Relaxed point defects in BeP2 (I41/amd)

Each is one defect in a periodic cell, named by the atoms that it adds and removes. Nearby atoms may have rearranged, and its site needn't be the most stable one. Unless it was free, the lattice is the bulk crystal's, which may come from another functional.

One Be vacancy (Be17P36, charge +2), relaxed in r2SCAN:
53
Lattice="-5.325 -5.325 -7.4593 -5.325 5.325 -7.4593 5.325 -5.325 -7.4593" pbc="T T T"
P -3.541 -3.544 -19.781
Be -5.323 -3.542 -18.579
P -3.536 -5.325 -16.081
P -7.101 -1.757 -16.105
P -3.545 -1.754 -16.103
Be -7.105 -3.533 -14.951
Be -3.541 -3.532 -14.95
P -1.777 -7.156 -13.776
P -5.323 -3.545 -13.795
P -1.775 -3.5 -13.778
P -5.325 -0.003 -13.683
P -8.884 -0.004 -13.626
P -1.765 0.001 -13.625
P -1.726 -5.328 -12.445
P 1.727 -5.328 -12.445
P -5.325 -1.802 -12.367
P -5.324 1.799 -12.366
P -1.782 -1.783 -12.324
P 1.782 -1.784 -12.322
P -1.782 1.783 -12.321
Be -3.499 -5.332 -11.325
Be 0.001 -5.331 -11.22
Be -7.057 -1.799 -11.124
Be -3.593 -1.8 -11.125
Be -0.001 -1.794 -11.12
Be -7.055 1.79 -11.124
Be -3.592 1.789 -11.124
P 0.002 -7.076 -10.01
P -3.548 -7.011 -10.025
P -3.545 -3.655 -10.03
P -0.001 -3.585 -10.012
P -7.077 -0.005 -9.982
P -3.572 -0.006 -9.983
P 0.001 -0.005 -9.987
P -5.324 -4.011 -8.731
P -5.325 4.022 -8.721
P -1.78 -3.57 -8.646
P 1.777 -3.568 -8.647
P -5.324 -0.005 -8.593
P -1.788 -0.001 -8.622
Be -1.796 -5.326 -7.471
Be 1.796 -5.323 -7.47
Be -5.327 -1.916 -7.464
Be -1.784 -1.793 -7.491
Be 1.782 -1.792 -7.491
Be -5.323 1.904 -7.46
P -3.551 -1.833 -6.319
P -0.001 -1.79 -6.336
P -3.546 1.824 -6.317
P 0 -0.002 -4.957
Be -1.825 -0.008 -3.866
P -1.777 -1.683 -2.564
P -1.779 1.672 -2.572

One Be vacancy (Be17P36, charge -2), loosely relaxed in r2SCAN:
53
Lattice="-5.325 -5.325 -7.4593 -5.325 5.325 -7.4593 5.325 -5.325 -7.4593" pbc="T T T"
P -3.544 -7.077 -19.829
P -3.537 -3.573 -19.83
Be -5.322 -3.558 -18.676
P -3.554 -5.326 -16.107
P -7.102 -1.767 -16.107
P -3.548 -1.769 -16.106
Be -7.104 -3.544 -14.92
Be -3.547 -3.547 -14.92
Be -7.124 0 -14.889
Be -3.525 -0.003 -14.889
P -1.764 -7.119 -13.766
P -5.326 -3.556 -13.753
P -1.767 -3.547 -13.762
P -8.961 -0.001 -13.829
P -5.324 -0.004 -13.757
P -1.687 -0.022 -13.83
P -1.776 -5.332 -12.368
P 1.777 -5.325 -12.369
P -1.789 -1.76 -12.366
P -1.778 1.744 -12.375
P -5.327 -1.776 -12.343
P -5.322 1.773 -12.343
Be -3.535 -5.333 -11.184
Be 0.001 -5.333 -11.202
Be -7.111 -1.79 -11.19
Be -3.546 -1.794 -11.187
Be -0.002 -1.782 -11.214
Be -7.105 1.785 -11.188
Be -3.537 1.781 -11.191
P 0 -7.111 -10.018
P -7.084 -3.554 -9.99
P -3.567 -3.557 -9.986
P 0.001 -3.554 -10.017
P -7.102 -0.003 -10.014
P -3.548 -0.005 -10.014
P 0 -0.006 -10.025
P -5.321 -3.676 -8.576
P -1.778 -3.559 -8.645
P 1.78 -3.562 -8.646
P -5.325 0.006 -8.638
P -1.771 0 -8.647
P -5.33 3.7 -8.56
Be -5.323 -1.81 -7.496
Be -1.778 -1.779 -7.461
Be 1.779 -1.782 -7.462
Be -5.327 1.822 -7.492
P -3.559 -1.788 -6.305
P 0.001 -1.778 -6.295
P -3.56 1.785 -6.305
P 0.001 -0.003 -4.876
Be -1.789 -0.005 -3.725
P -1.758 -1.776 -2.523
P 1.761 -1.78 -2.526

One Be vacancy (Be17P36, charge +1, atomic moments summing to 0.5 μB), relaxed in r2SCAN:
53
Lattice="-5.325 -5.325 -7.4593 -5.325 5.325 -7.4593 5.325 -5.325 -7.4593" pbc="T T T"
P -3.556 -3.552 -19.81
P -7.094 -3.55 -19.809
Be -5.324 -3.54 -18.586
P -3.541 -5.325 -16.086
P -7.111 -1.77 -16.105
P -3.536 -1.768 -16.104
Be -7.106 -3.541 -14.936
Be -3.542 -3.541 -14.936
P -1.766 -7.128 -13.77
P -5.324 -3.553 -13.776
P -1.764 -3.529 -13.771
P -8.963 -0.005 -13.672
P -5.325 -0.004 -13.714
P -1.686 -0.001 -13.672
P -1.746 -5.326 -12.404
P 1.747 -5.328 -12.404
P -5.325 -1.79 -12.368
P -1.768 -1.777 -12.351
P -5.325 1.786 -12.368
P 1.769 -1.779 -12.349
Be -3.521 -5.332 -11.254
Be 0.001 -5.332 -11.198
Be -7.082 -1.785 -11.151
Be -3.568 -1.786 -11.151
Be -7.081 1.774 -11.151
Be -3.567 1.774 -11.151
Be 0 -1.798 -11.126
P -3.551 -7.067 -10.025
P 0.001 -7.084 -9.999
P -3.55 -3.598 -10.026
P 0 -3.579 -9.999
P -7.091 -0.005 -9.995
P -3.559 -0.005 -9.996
P 0 -0.006 -9.991
P -5.326 -3.756 -8.682
P -5.323 3.771 -8.675
P -1.788 -3.558 -8.645
P 1.787 -3.557 -8.645
P -5.325 0.001 -8.616
P -1.783 -0.001 -8.626
Be -1.823 -5.327 -7.483
Be 1.824 -5.325 -7.483
Be -5.326 -1.868 -7.504
Be -1.783 -1.785 -7.477
Be 1.782 -1.784 -7.477
Be -5.324 1.872 -7.505
P -3.56 -1.805 -6.312
P 0 -1.782 -6.317
P -3.558 1.795 -6.311
P 0 -0.003 -4.923
Be -1.803 -0.008 -3.795
P -1.773 -1.74 -2.564
P -1.774 1.728 -2.569

One Be vacancy (Be17P36, charge -1, atomic moments summing to 0.6 μB), loosely relaxed in r2SCAN:
53
Lattice="-5.325 -5.325 -7.4593 -5.325 5.325 -7.4593 5.325 -5.325 -7.4593" pbc="T T T"
P -3.555 -7.093 -19.827
P -3.556 -3.562 -19.83
Be -5.325 -3.545 -18.633
P -3.55 -5.326 -16.1
P -7.115 -1.775 -16.107
P -3.536 -1.776 -16.107
Be -3.544 -7.103 -14.922
Be -3.545 -3.548 -14.921
P -1.76 -7.108 -13.768
P -5.325 -3.556 -13.76
P -1.762 -3.553 -13.767
P -9.014 -0.006 -13.768
P -1.636 -0.009 -13.768
P -5.325 -0.004 -13.748
P -1.771 -5.328 -12.364
P 1.772 -5.327 -12.364
P -5.324 -1.778 -12.353
P -1.768 -1.769 -12.369
P -5.325 1.775 -12.353
P -1.77 1.763 -12.37
Be -3.539 -5.331 -11.19
Be 0 -5.332 -11.193
Be -7.104 -1.782 -11.182
Be -3.545 -1.781 -11.182
Be 0.001 -1.794 -11.171
Be -7.105 1.771 -11.182
Be -3.545 1.772 -11.182
P 0 -7.097 -10.001
P -7.084 -3.554 -10.006
P -3.563 -3.553 -10.006
P 0.001 -3.566 -10
P -7.103 -0.005 -10.01
P -3.546 -0.004 -10.01
P 0 -0.006 -10.007
P -5.323 -3.649 -8.611
P -1.789 -3.551 -8.647
P 1.791 -3.552 -8.648
P -5.325 0.003 -8.641
P -1.775 0 -8.641
P -5.326 3.659 -8.604
Be -1.829 -5.326 -7.467
Be 1.83 -5.326 -7.467
Be -5.324 -1.806 -7.51
Be -1.78 -1.777 -7.462
Be -5.325 1.811 -7.507
Be -1.78 1.778 -7.462
P -3.563 -1.781 -6.309
P 0.001 -1.777 -6.301
P -3.563 1.773 -6.307
P 0.001 -0.002 -4.885
Be -1.785 -0.007 -3.731
P -1.762 -1.781 -2.544
P 1.761 -1.78 -2.545

One P vacancy (Be18P35, charge -1), relaxed in r2SCAN:
53
Lattice="-5.325 -5.325 -7.4593 -5.325 5.325 -7.4593 5.325 -5.325 -7.4593" pbc="T T T"
Be -5.325 -5.321 -22.361
P -3.531 -7.078 -19.769
P -3.536 -3.572 -19.766
Be -5.329 -3.481 -18.662
P -5.326 -1.791 -17.413
P -3.533 -5.323 -16.287
P -7.12 -1.788 -16.071
P -3.53 -1.788 -16.072
Be -3.525 -7.013 -14.977
Be -3.525 -3.629 -14.977
Be 0 -7.09 -14.888
Be 0 -3.552 -14.889
Be -7.107 0.003 -14.912
Be -3.544 0.003 -14.912
P -5.325 -3.582 -13.829
P -5.325 -0.001 -13.768
P -1.785 -7.107 -13.737
P -1.782 -3.539 -13.736
P -8.876 -0.001 -13.735
P -1.774 0.002 -13.735
P -5.325 -5.322 -12.384
P -5.324 -1.816 -12.4
P -1.776 -5.321 -12.331
P 1.776 -5.321 -12.332
P -1.791 -1.748 -12.307
P -1.794 1.758 -12.309
Be -3.562 -5.326 -11.191
Be 0 -5.324 -11.166
Be -7.057 -1.761 -11.181
Be -3.59 -1.761 -11.182
Be 0.003 -1.841 -11.202
Be -7.06 1.757 -11.182
Be -3.592 1.758 -11.182
P -7.091 -3.548 -10.006
P -3.56 -3.548 -10.006
P 0 -3.531 -9.954
P -7.038 -0.001 -9.984
P -3.612 -0.001 -9.985
P -1.787 0.003 -8.834
P -5.326 -3.541 -8.622
P -1.795 -3.532 -8.61
P 1.794 -3.53 -8.61
P -5.325 0.003 -8.63
P -5.325 3.549 -8.623
Be -1.797 -1.689 -7.52
Be -1.801 1.694 -7.519
P 0 -1.744 -6.368
P -3.542 -1.782 -6.277
P -3.541 1.785 -6.277
P -0.001 -3.506 -4.941
Be -1.763 -0.001 -3.732
P -1.765 -1.78 -2.548
P 1.765 -1.78 -2.548

One interstitial Be atom (Be19P36, charge -2), relaxed in r2SCAN:
55
Lattice="-5.325 -5.325 -7.4593 -5.325 5.325 -7.4593 5.325 -5.325 -7.4593" pbc="T T T"
P -3.578 -3.569 -19.794
Be -5.363 -3.551 -18.634
P -8.821 -1.814 -17.41
P -5.413 -1.816 -17.408
P -1.797 -1.811 -17.432
P -3.599 -5.365 -16.122
P -7.119 -1.804 -16.109
P -3.373 -1.821 -15.961
Be -0.039 -7.106 -14.889
Be -3.523 -3.644 -14.874
Be -0.074 -3.643 -14.873
Be -7.118 -0.021 -14.928
Be -1.788 -1.17 -14.383
P -5.339 -3.595 -13.76
P -8.897 -0.021 -13.752
P -1.794 -7.021 -13.664
P -1.798 -3.784 -13.665
P -5.34 -0.021 -13.75
P -1.796 -1.959 -12.46
P -1.795 -8.776 -12.34
P 1.744 -5.352 -12.322
P -5.335 -1.806 -12.346
P 1.745 -1.806 -12.347
P -5.336 1.755 -12.333
P -1.795 -5.408 -12.222
Be -3.514 -1.819 -11.252
Be -0.077 -1.824 -11.254
Be -7.12 -1.819 -11.195
Be -7.12 1.749 -11.185
Be -3.55 1.775 -11.174
Be -3.559 -5.377 -11.123
Be -0.029 -5.379 -11.124
P -3.556 -0.039 -10.052
P -0.036 -0.043 -10.053
P -3.531 -3.545 -10.042
P -0.057 -3.549 -10.042
P -7.121 -0.038 -10.015
P -1.795 -3.564 -8.675
P -5.319 -0.039 -8.661
P -1.796 -0.021 -8.661
P 1.731 -3.552 -8.643
P -5.321 -3.55 -8.646
P -5.55 3.504 -8.497
Be -5.318 -5.288 -7.498
Be 1.73 -5.292 -7.495
Be -1.794 -1.798 -7.468
Be -1.796 1.75 -7.458
Be 1.775 -1.781 -7.431
P 3.529 -4.48 -6.8
P -3.569 -1.794 -6.295
P -0.019 -1.795 -6.293
P -3.582 1.731 -6.301
P -0.007 -0.027 -4.862
Be -1.795 -0.033 -3.714
P -1.796 1.743 -2.523

One interstitial P atom (Be18P37, charge +1), loosely relaxed in r2SCAN:
55
Lattice="-5.325 -5.325 -7.4593 -5.325 5.325 -7.4593 5.325 -5.325 -7.4593" pbc="T T T"
Be -5.351 -5.278 -22.282
P -3.6 -3.577 -19.746
Be -5.372 -3.569 -18.564
P -1.807 -5.341 -17.367
P -8.804 -1.785 -17.368
P -5.459 -1.785 -17.368
P -3.594 -5.342 -16.018
P -7.131 -1.78 -15.994
P -3.823 -1.787 -15.887
Be -7.136 0.005 -14.86
Be -0.026 -7.099 -14.823
Be -3.585 -3.6 -14.821
Be -0.027 -3.595 -14.821
Be -3.591 0.044 -14.826
P -1.809 -7.106 -13.682
P -5.365 -3.56 -13.701
P -1.807 -3.547 -13.68
P -8.894 0.012 -13.69
P -5.375 0.008 -13.694
P -1.81 -0.021 -13.686
P -5.341 -5.289 -12.286
P -1.806 -5.326 -12.28
P 1.73 -5.283 -12.289
P -5.35 -1.776 -12.303
P -1.806 -1.779 -12.273
P 1.739 -1.775 -12.303
P -5.339 1.741 -12.289
P -1.807 1.763 -12.288
Be -3.57 -5.325 -11.102
Be -0.041 -5.325 -11.103
Be -7.131 -1.776 -11.14
Be -3.586 -1.783 -11.126
Be -0.027 -1.783 -11.127
Be -7.132 1.697 -11.129
Be -3.567 1.754 -11.105
P 2.495 -7.093 -10.277
P -3.58 -3.549 -9.936
P -0.036 -3.55 -9.937
P 3.519 -3.534 -9.911
P -3.579 -0.017 -9.935
P -0.036 -0.017 -9.936
P -5.347 -3.535 -8.559
P -1.807 -3.544 -8.565
P 1.732 -3.539 -8.562
P -5.345 -0.012 -8.557
P -1.806 -0.008 -8.565
P -5.117 3.547 -8.429
Be -1.808 -1.774 -7.381
Be 1.734 -1.778 -7.365
Be -1.804 1.766 -7.399
P -3.572 -1.773 -6.213
P -0.045 -1.777 -6.214
P -3.569 1.769 -6.244
Be -1.806 0.096 -3.696
P -0.786 -1.771 -2.819

One interstitial P atom (Be18P37, charge -1), loosely relaxed in r2SCAN:
55
Lattice="-5.325 -5.325 -7.4593 -5.325 5.325 -7.4593 5.325 -5.325 -7.4593" pbc="T T T"
P -3.585 -3.556 -19.847
Be -5.365 -3.535 -18.698
P -7.127 -1.771 -16.131
P -3.584 -1.776 -16.136
P -4.651 -5.341 -15.751
P -2.504 -5.315 -15.747
Be -0.046 -7.087 -14.973
Be -0.044 -3.555 -14.971
Be -3.58 -3.525 -14.958
Be -3.581 0 -14.917
P -1.826 -7.139 -13.795
P -5.341 -3.509 -13.785
P -1.819 -3.495 -13.782
P -8.907 -0.001 -13.8
P -5.353 -0.003 -13.741
P -1.809 0 -13.741
P -1.815 -5.319 -12.401
P 1.742 -5.324 -12.4
P 1.746 -1.766 -12.387
P -5.356 -1.777 -12.332
P -1.797 -1.771 -12.33
P -5.365 1.771 -12.325
P -1.805 1.778 -12.331
Be -3.581 -5.329 -11.233
Be -0.042 -5.33 -11.246
Be -7.122 -1.797 -11.24
Be -3.578 -1.779 -11.211
Be -0.036 -1.798 -11.239
Be -7.129 1.79 -11.238
Be -3.583 1.774 -11.211
P -6.929 -0.002 -10.162
P -0.23 -0.008 -10.164
P -3.579 0 -10.084
P -0.031 -7.102 -10.048
P -3.582 -3.557 -10.047
P -0.03 -3.558 -10.05
P 1.744 -3.554 -8.679
P -5.364 -3.549 -8.673
P -1.802 -3.549 -8.674
P -5.263 0.002 -8.728
P -1.893 0.004 -8.729
P -5.363 3.555 -8.673
Be -1.786 -5.321 -7.477
Be 5.273 -5.322 -7.477
Be -1.793 -1.763 -7.513
Be 1.735 -1.808 -7.499
Be -1.792 1.768 -7.512
P -3.582 -1.782 -6.351
P -0.018 -1.832 -6.324
P -3.581 1.78 -6.349
P -0.024 -0.004 -4.94
Be -1.798 -0.006 -3.786
P -1.81 -1.777 -2.589
P 1.743 -1.773 -2.586
P -1.808 1.768 -2.591

Be in place of one P atom (Be19P35, charge +1), relaxed in r2SCAN:
54
Lattice="-5.325 -5.325 -7.4593 -5.325 5.325 -7.4593 5.325 -5.325 -7.4593" pbc="T T T"
P -3.525 -3.572 -19.767
Be -5.326 -3.253 -18.793
P -3.503 -5.369 -16.181
P -7.104 -1.768 -16.087
P -3.543 -1.767 -16.086
Be -3.576 -3.603 -14.982
Be 0 -7.099 -14.874
Be -7.096 -0.004 -14.892
Be -3.553 -0.003 -14.892
Be -3.497 -7.052 -14.848
P -5.325 -3.592 -13.792
P -1.803 -3.564 -13.81
P -8.885 0.012 -13.754
P -1.762 0.015 -13.754
P -1.752 -7.085 -13.682
P -5.324 -0.016 -13.742
P -8.812 -1.798 -12.405
P -5.326 -1.825 -12.382
P -1.838 -1.789 -12.402
P -5.323 -5.322 -12.347
P -1.781 -5.265 -12.324
P 1.785 -5.266 -12.328
P -5.325 1.771 -12.347
P -1.801 1.757 -12.307
Be 0.001 -2.126 -11.553
Be -3.556 -5.326 -11.175
Be 0.003 -5.139 -11.185
Be -7.07 -1.808 -11.193
Be -3.581 -1.806 -11.194
Be -7.076 1.746 -11.16
Be -3.574 1.747 -11.159
P 0.001 -6.961 -9.973
P -7.085 -3.559 -9.987
P -3.564 -3.558 -9.987
P -7.063 -0.048 -10.017
P -3.588 -0.047 -10.017
P 0 -3.269 -9.809
Be 0.001 -0.823 -9.402
P -1.821 -0.043 -8.722
P -5.324 -3.543 -8.614
P -1.831 -3.519 -8.556
P 1.832 -3.519 -8.554
P -5.326 -0.027 -8.641
P -5.325 3.548 -8.636
Be -1.75 1.721 -7.524
Be -5.326 1.764 -7.474
Be -5.324 5.324 -7.459
Be -1.824 -1.729 -7.39
P -3.52 1.759 -6.355
P 0.002 -1.776 -6.288
P -3.572 -1.76 -6.225
Be -1.766 -0.003 -3.716
P -1.774 -1.786 -2.55
P 1.775 -1.784 -2.549

P in place of one Be atom (Be17P37, charge +1, atomic moments summing to 0.8 μB), loosely relaxed in r2SCAN:
54
Lattice="-5.325 -5.325 -7.4593 -5.325 5.325 -7.4593 5.325 -5.325 -7.4593" pbc="T T T"
P -7.073 -3.527 -19.825
P -3.578 -3.528 -19.827
Be -5.325 -3.548 -18.628
P -3.558 -5.322 -16.096
P -7.054 -1.79 -16.116
P -3.595 -1.79 -16.115
Be 0.001 -7.073 -14.87
Be -7.082 -3.551 -14.916
Be -3.568 -3.551 -14.914
Be -0.001 -3.579 -14.869
P -1.79 -7.075 -13.764
P -1.791 -3.574 -13.763
P -8.811 -0.001 -13.751
P -1.837 0.004 -13.753
P -5.325 -3.571 -13.733
P -5.325 -0.001 -13.726
P -1.747 -1.792 -12.365
P 1.75 -1.795 -12.367
P -5.324 -5.324 -12.309
P -1.773 -5.324 -12.328
P 1.775 -5.324 -12.331
P -5.323 -1.786 -12.339
P -5.326 1.787 -12.339
Be -3.537 -5.326 -11.164
Be 0.001 -5.325 -11.177
Be -7.105 -1.777 -11.191
Be -3.54 -1.775 -11.192
Be 0.002 -1.779 -11.171
Be -7.108 1.768 -11.193
Be -3.545 1.77 -11.19
P -3.452 -7.094 -9.969
P 0.001 -7.095 -9.993
P 3.451 -7.098 -9.971
P -3.448 -3.555 -9.973
P 0.001 -3.553 -9.994
P 3.453 -3.56 -9.971
P -7.123 -0.003 -10.022
P -3.526 -0.002 -10.022
P 0.001 -0.001 -10.005
P -5.328 -3.421 -8.779
P -5.328 3.41 -8.784
P -1.729 -3.528 -8.658
P 1.732 -3.529 -8.656
P -5.325 -0.002 -8.687
P -1.766 0.003 -8.636
Be -1.727 -5.321 -7.526
Be 1.727 -5.322 -7.525
Be -1.756 -1.768 -7.455
Be 1.758 -1.768 -7.456
P -3.533 -1.752 -6.305
P 0.001 -1.756 -6.274
P -3.534 1.749 -6.306
Be -1.786 -0.004 -3.707
P 0.002 -0.005 -0.12

P in place of one Be atom (Be17P37, charge +3), loosely relaxed in r2SCAN:
54
Lattice="-5.325 -5.325 -7.4593 -5.325 5.325 -7.4593 5.325 -5.325 -7.4593" pbc="T T T"
P -7.075 -3.516 -19.808
P -3.575 -3.519 -19.809
Be -5.325 -3.556 -18.625
P -3.55 -5.321 -16.101
P -7.09 -1.797 -16.096
P -3.555 -1.793 -16.096
Be -3.558 -7.081 -14.915
Be -3.556 -3.56 -14.916
Be -0.001 -7.031 -14.823
Be 0.001 -3.617 -14.824
P -5.324 -3.557 -13.768
P -5.324 -0.002 -13.767
P -1.8 -7.071 -13.744
P -1.798 -3.575 -13.746
P -8.806 -0.002 -13.708
P -1.843 0.004 -13.708
P -5.324 -5.324 -12.368
P -5.324 -1.777 -12.378
P -5.325 1.777 -12.379
P -1.776 -5.32 -12.312
P 1.778 -5.324 -12.312
P -1.749 -1.801 -12.35
P 1.752 -1.804 -12.35
Be -3.577 -5.328 -11.198
Be 0.001 -5.326 -11.174
Be -7.084 -1.753 -11.218
Be -3.563 -1.754 -11.218
Be 0.001 -1.773 -11.167
Be -7.085 1.745 -11.219
Be -3.566 1.744 -11.218
P -3.524 -7.106 -10.023
P 0.002 -7.101 -10.006
P -3.526 -3.55 -10.023
P 0 -3.551 -10.006
P -7.115 -0.003 -10.024
P -3.534 -0.005 -10.024
P 0.001 -0.002 -10
P -5.328 -3.398 -8.701
P -5.324 0 -8.692
P -5.322 3.398 -8.704
P -1.768 -3.525 -8.636
P 1.766 -3.522 -8.637
P -1.774 0.001 -8.642
Be -1.747 -5.323 -7.527
Be 1.748 -5.32 -7.527
Be -1.768 -1.758 -7.456
Be -1.766 1.762 -7.456
P 0 -1.771 -6.309
P -3.527 -1.75 -6.286
P -3.524 1.746 -6.286
Be -1.747 -0.003 -3.739
P -1.798 -1.781 -2.565
P -1.799 1.775 -2.563
P 0.001 -0.002 -0.05

P in place of one Be atom (Be17P37, charge -1), loosely relaxed in r2SCAN:
54
Lattice="-5.325 -5.325 -7.4593 -5.325 5.325 -7.4593 5.325 -5.325 -7.4593" pbc="T T T"
P -3.571 -3.572 -19.842
P -7.068 -3.513 -19.777
Be -5.314 -3.549 -18.626
P -5.322 -5.325 -17.457
P -3.555 -5.302 -16.092
P -7.052 -1.806 -16.131
P -3.539 -1.76 -16.108
Be -7.101 -0.031 -14.951
Be -0.007 -7.111 -14.9
Be -7.092 -3.553 -14.896
Be -3.542 -3.523 -14.92
Be 0.024 -3.533 -14.862
P -1.791 -7.085 -13.755
P -1.763 -3.556 -13.79
P -5.311 0.014 -13.75
P -1.776 0.047 -13.796
P -5.314 -3.559 -13.737
P -8.865 -0.112 -13.726
P -1.735 -1.763 -12.389
P 1.757 -5.389 -12.342
P -1.77 -5.303 -12.342
P -5.304 -1.768 -12.333
P -5.317 1.791 -12.329
P 1.785 -1.904 -12.189
Be -3.516 -5.338 -11.187
Be -0.01 -5.341 -11.178
Be -3.52 -1.787 -11.187
Be -7.079 -1.699 -11.181
Be -3.519 1.747 -11.192
Be -7.107 1.811 -11.182
Be -0.012 -1.79 -11.143
P 3.214 -3.493 -10.21
P -3.305 -7.119 -10.081
P -0.03 -7.103 -9.998
P -3.5 -3.59 -9.97
P -0.021 -3.563 -10.005
P -7.098 0.044 -9.994
P -3.533 -0.012 -10.004
P 3.488 -7.047 -9.929
P -5.3 -3.499 -8.754
P 1.705 -3.501 -8.701
P -5.363 3.476 -8.736
P -1.813 -3.571 -8.619
P -5.306 0.012 -8.648
P -1.765 -0.002 -8.627
P -5.273 -5.295 -7.576
Be 1.77 -5.288 -7.535
Be -1.787 -1.787 -7.459
Be 1.758 -1.758 -7.46
P -3.569 -1.784 -6.331
P -0.007 -1.756 -6.283
P -3.527 1.747 -6.242
P -0.005 0.005 -4.844
Be -1.822 -0.005 -3.733

P in place of one Be atom (Be17P37, charge +2, atomic moments summing to 0.4 μB), loosely relaxed in r2SCAN:
54
Lattice="-5.325 -5.325 -7.4593 -5.325 5.325 -7.4593 5.325 -5.325 -7.4593" pbc="T T T"
P -7.074 -3.52 -19.814
P -3.577 -3.523 -19.815
Be -5.325 -3.547 -18.623
P -3.555 -5.32 -16.1
P -7.069 -1.794 -16.114
P -3.577 -1.791 -16.113
Be -3.563 -7.086 -14.915
Be -7.085 -3.555 -14.918
Be -3.564 -3.553 -14.918
Be 0 -7.045 -14.839
Be 0 -3.595 -14.848
P -1.797 -7.071 -13.751
P -5.325 -3.565 -13.753
P -1.795 -3.574 -13.759
P -5.324 0.002 -13.751
P -8.805 -0.002 -13.731
P -1.844 0.005 -13.729
P -5.324 -1.781 -12.362
P -1.749 -1.798 -12.359
P 1.751 -1.801 -12.358
P -5.326 1.783 -12.357
P -1.774 -5.317 -12.319
P 1.776 -5.32 -12.319
Be -3.56 -5.333 -11.183
Be 0.001 -5.327 -11.174
Be -7.091 -1.762 -11.206
Be -3.556 -1.762 -11.207
Be 0 -1.775 -11.169
Be -7.095 1.76 -11.202
Be -3.556 1.759 -11.202
P -3.485 -7.101 -9.987
P 0.002 -7.096 -9.992
P 3.489 -7.101 -9.985
P -3.505 -3.555 -10.001
P 0 -3.552 -10
P 3.505 -3.556 -10
P -7.119 -0.002 -10.022
P -3.53 -0.003 -10.022
P 0.001 0 -10.001
P -5.323 3.395 -8.757
P -5.325 -3.409 -8.722
P -5.325 0.001 -8.691
P -1.755 -3.528 -8.646
P 1.754 -3.525 -8.647
P -1.769 0.002 -8.641
Be -1.736 -5.326 -7.531
Be 1.738 -5.323 -7.531
Be -1.762 -1.763 -7.457
P -3.528 -1.75 -6.293
P 0 -1.767 -6.293
P -3.528 1.748 -6.3
P 0.001 -0.001 -4.882
Be -1.763 -0.009 -3.723
P -0.001 -0.018 -0.079
